Relaxed point defects in Lu2Sn2O7 (Fd-3m)

Each is one defect in a periodic cell, named by the atoms that it adds and removes. Nearby atoms may have rearranged, and its site needn't be the most stable one. Unless it was free, the lattice is the bulk crystal's, which may come from another functional.

One Lu vacancy (Lu15O56Sn16, charge -2, atomic moments summing to 0.9 μB), relaxed in r2SCAN:
87
Lattice="0 10.3003 0 -10.3003 0 0 0 0 10.3003" pbc="T T T"
Lu -5.151 -0.001 0
Sn -7.721 2.579 0.004
Lu -2.577 2.578 0
Lu -10.299 5.151 0
Sn -5.15 5.15 -0.001
Lu -7.724 7.72 0.002
O -6.432 3.869 0.893
O -1.284 9.014 0.931
O -6.806 1.288 1.285
O -3.857 1.291 1.289
O -0.929 1.286 1.287
O -9.013 3.493 1.284
O -3.857 4.227 1.275
O -9.009 6.443 1.293
O -6.071 6.441 1.278
O -1.605 6.44 1.27
O -3.859 8.694 1.27
O -9.014 9.372 1.288
O -1.268 3.864 1.603
O -6.435 9.031 1.603
Sn -7.718 0.004 2.573
Lu -2.579 -0.001 2.573
Sn -10.295 2.581 2.572
Lu -5.094 2.637 2.634
Lu -7.659 5.207 2.635
Sn -2.554 5.15 2.553
Sn -5.148 7.746 2.554
Lu -0.001 7.723 2.574
O -3.728 6.57 3.348
O -9.019 1.28 3.492
O -6.56 3.739 3.737
O -3.337 3.725 3.725
O -6.574 6.964 3.726
O -6.435 0.894 3.869
O -1.264 1.605 3.864
O -9.406 3.861 3.872
O -1.275 6.073 3.856
O -8.694 9.035 3.864
O -4.226 9.026 3.856
O -1.291 9.011 3.859
O -3.855 1.275 4.228
O -9.023 6.443 4.227
Sn -5.15 0 5.149
Sn -2.553 2.557 5.149
Sn 0.001 5.15 5.149
Lu -2.637 7.658 5.095
Lu 0.001 0 5.15
Lu -7.659 2.642 5.205
Sn -7.743 7.746 5.15
O -1.273 3.858 6.074
O -6.443 9.027 6.073
O -9.008 1.292 6.438
O -6.071 1.277 6.444
O -1.606 1.266 6.436
O -9.022 4.23 6.443
O -0.891 6.44 6.426
O -9.034 8.694 6.436
O -3.865 9.409 6.432
O -3.723 3.337 6.575
O -6.961 6.577 6.575
O -3.737 6.562 6.563
O -1.281 9.02 6.806
O -6.569 3.731 6.951
Lu -7.722 0.004 7.724
Lu -10.296 2.577 7.725
Sn -5.149 2.557 7.748
Lu -2.637 5.095 7.666
Sn -7.743 5.151 7.748
Lu -5.202 7.665 7.665
Sn -0.005 7.722 7.729
Sn -2.579 10.295 7.729
O -3.863 1.27 8.697
O -9.031 6.437 8.695
O -1.284 0.931 9.012
O -6.439 1.606 9.029
O -8.694 3.861 9.029
O -4.226 3.86 9.024
O -1.288 3.856 9.01
O -6.443 6.075 9.027
O -1.287 6.805 9.012
O -9.368 9.014 9.013
O -6.446 9.009 9.009
O -3.495 9.013 9.014
O -9.013 1.286 9.37
O -3.867 6.433 9.408
Sn 0 -0.001 10.299
Sn -2.575 7.724 10.293
